Relaxed structures: Fm-3m Cu(111) on Pm-3m PdCu3(111)

4 cells of Cu(111) on 1 of PdCu3(111), with [1-10] along [10-1]; the film is strained by +2.7% and +2.7% in the plane and −1.8% along its normal. The learned potential PET-MAD placed the film on the substrate, for up to three pairs of terminations. DFT then relaxed up to 6 Å on each side of the interface, with the rest of the substrate held and the rest of the film rigid, and the same atoms of each slab alone.

The interface (Cu42Pd6), relaxed in r2SCAN+rVV10:
48
Lattice="5.1834 0 0 -2.5917 4.489 0 0 0 35.84" pbc="T T F"
Cu -0.001 1.469 6.714
Pd 2.592 1.5 6.66
Cu -1.323 3.76 6.716
Cu 1.32 3.759 6.714
Cu 1.304 0.757 8.78
Cu 3.878 0.756 8.779
Pd 0 2.996 8.78
Cu 2.591 2.986 8.779
Pd 0.001 0.002 10.866
Cu 2.592 0 10.877
Cu -1.296 2.246 10.876
Cu 1.293 2.248 10.878
Cu 0.002 1.493 12.978
Pd 2.594 1.494 12.974
Cu -1.293 3.738 12.978
Cu 1.299 3.738 12.978
Cu 1.305 0.74 15.074
Cu 3.892 0.741 15.075
Pd 0.007 2.984 15.089
Cu 2.599 2.983 15.074
Cu 2.604 0.006 17.184
Cu 1.321 2.225 17.184
Cu 3.882 2.221 17.184
Pd -2.579 4.476 17.167
Cu 0.009 1.504 19.24
Cu 2.599 1.484 19.215
Cu -1.269 3.716 19.24
Cu 1.288 3.72 19.241
Cu 1.299 0.738 21.233
Cu 3.887 0.741 21.233
Cu 0.002 2.983 21.248
Cu 2.593 2.981 21.233
Cu 1.288 2.239 23.253
Cu 3.875 2.241 23.253
Cu -0.01 4.487 23.253
Cu 2.582 4.485 23.252
Cu -0.014 1.495 25.266
Cu 2.577 1.495 25.266
Cu -1.31 3.739 25.266
Cu 1.281 3.739 25.266
Cu 1.277 0.74 27.266
Cu 3.869 0.74 27.266
Cu -0.018 2.984 27.266
Cu 2.573 2.984 27.266
Cu 1.278 2.237 29.253
Cu 3.87 2.237 29.253
Cu -0.018 4.481 29.253
Cu 2.574 4.481 29.253

The strained slab of Fm-3m Cu(111) alone (Cu24), relaxed in r2SCAN+rVV10:
24
Lattice="5.1834 0 0 -2.5917 4.489 0 0 0 23.04" pbc="T T F"
Cu 0.018 1.472 6.515
Cu 2.61 1.472 6.515
Cu -1.278 3.717 6.515
Cu 1.314 3.717 6.515
Cu 1.313 0.724 8.498
Cu 3.905 0.724 8.498
Cu 0.017 2.969 8.498
Cu 2.609 2.969 8.498
Cu 1.297 2.229 10.507
Cu 3.888 2.229 10.507
Cu 0.001 4.474 10.507
Cu 2.593 4.474 10.507
Cu -0.004 1.484 12.518
Cu 2.588 1.484 12.518
Cu -1.3 3.728 12.518
Cu 1.292 3.728 12.518
Cu 1.288 0.729 14.518
Cu 3.88 0.729 14.518
Cu -0.008 2.973 14.518
Cu 2.584 2.973 14.518
Cu 1.289 2.226 16.505
Cu 3.881 2.226 16.505
Cu -0.007 4.47 16.505
Cu 2.585 4.47 16.505
